Relaxed point defects in Hf2AlN (P63/mmc)

Each is one defect in a periodic cell, named by the atoms that it adds and removes. Nearby atoms may have rearranged, and its site needn't be the most stable one. Unless it was free, the lattice is the bulk crystal's, which may come from another functional.

One Al vacancy (Al17Hf36N18), relaxed in r2SCAN:
71
Lattice="-9.5523 0 0 4.7761 -8.2725 0 0 0 14.2382" pbc="T T T"
N -1.612 -8.261 0.014
N 1.612 -8.261 0.014
N -3.179 -5.512 0.005
N 3.179 -5.512 0.005
N -4.776 -2.78 0.014
N 0 -0.006 0.005
Hf 0 -7.355 1.27
Hf -3.193 -7.348 1.299
Hf 3.193 -7.348 1.299
Hf -4.776 -4.606 1.299
Hf -1.591 -4.595 1.282
Hf 1.591 -4.595 1.282
Hf -6.367 -1.838 1.27
Hf -3.185 -1.838 1.27
Hf 0 -1.839 1.282
Al -1.561 -6.431 3.56
Al 1.561 -6.431 3.56
Al -6.387 -3.651 3.56
Al -3.166 -3.651 3.56
Al 0 -3.677 3.56
Al -7.948 -0.948 3.56
Al -4.776 -0.919 3.56
Al -1.605 -0.948 3.56
Hf 0 -7.355 5.849
Hf -3.193 -7.348 5.82
Hf 3.193 -7.348 5.82
Hf -4.776 -4.606 5.82
Hf -1.591 -4.595 5.838
Hf 1.591 -4.595 5.838
Hf -6.367 -1.838 5.849
Hf -3.185 -1.838 5.849
Hf 0 -1.839 5.838
N -1.612 -8.261 7.105
N 1.612 -8.261 7.105
N -3.179 -5.512 7.115
N 0 -5.513 7.123
N 3.179 -5.512 7.115
N -4.776 -2.78 7.105
N -1.59 -2.759 7.123
N 1.59 -2.759 7.123
N 0 -0.006 7.115
Hf -4.776 -6.434 8.375
Hf -1.597 -6.436 8.393
Hf 1.597 -6.436 8.393
Hf -6.365 -3.68 8.393
Hf -3.188 -3.68 8.393
Hf 0 -3.677 8.4
Hf -7.961 -0.914 8.393
Hf -4.776 -0.919 8.395
Hf -1.591 -0.914 8.393
Al 0 -7.351 10.679
Al -3.196 -7.346 10.679
Al 3.196 -7.346 10.679
Al -4.776 -4.61 10.679
Al -1.593 -4.596 10.679
Al 1.593 -4.596 10.679
Al -6.371 -1.84 10.679
Al -3.182 -1.84 10.679
Al 0 -1.838 10.679
Hf -4.776 -6.434 12.982
Hf -1.597 -6.436 12.965
Hf 1.597 -6.436 12.965
Hf -6.365 -3.68 12.965
Hf -3.188 -3.68 12.965
Hf 0 -3.677 12.957
Hf -7.961 -0.914 12.965
Hf -4.776 -0.919 12.963
Hf -1.591 -0.914 12.965
N 0 -5.513 14.234
N -1.59 -2.759 14.234
N 1.59 -2.759 14.234
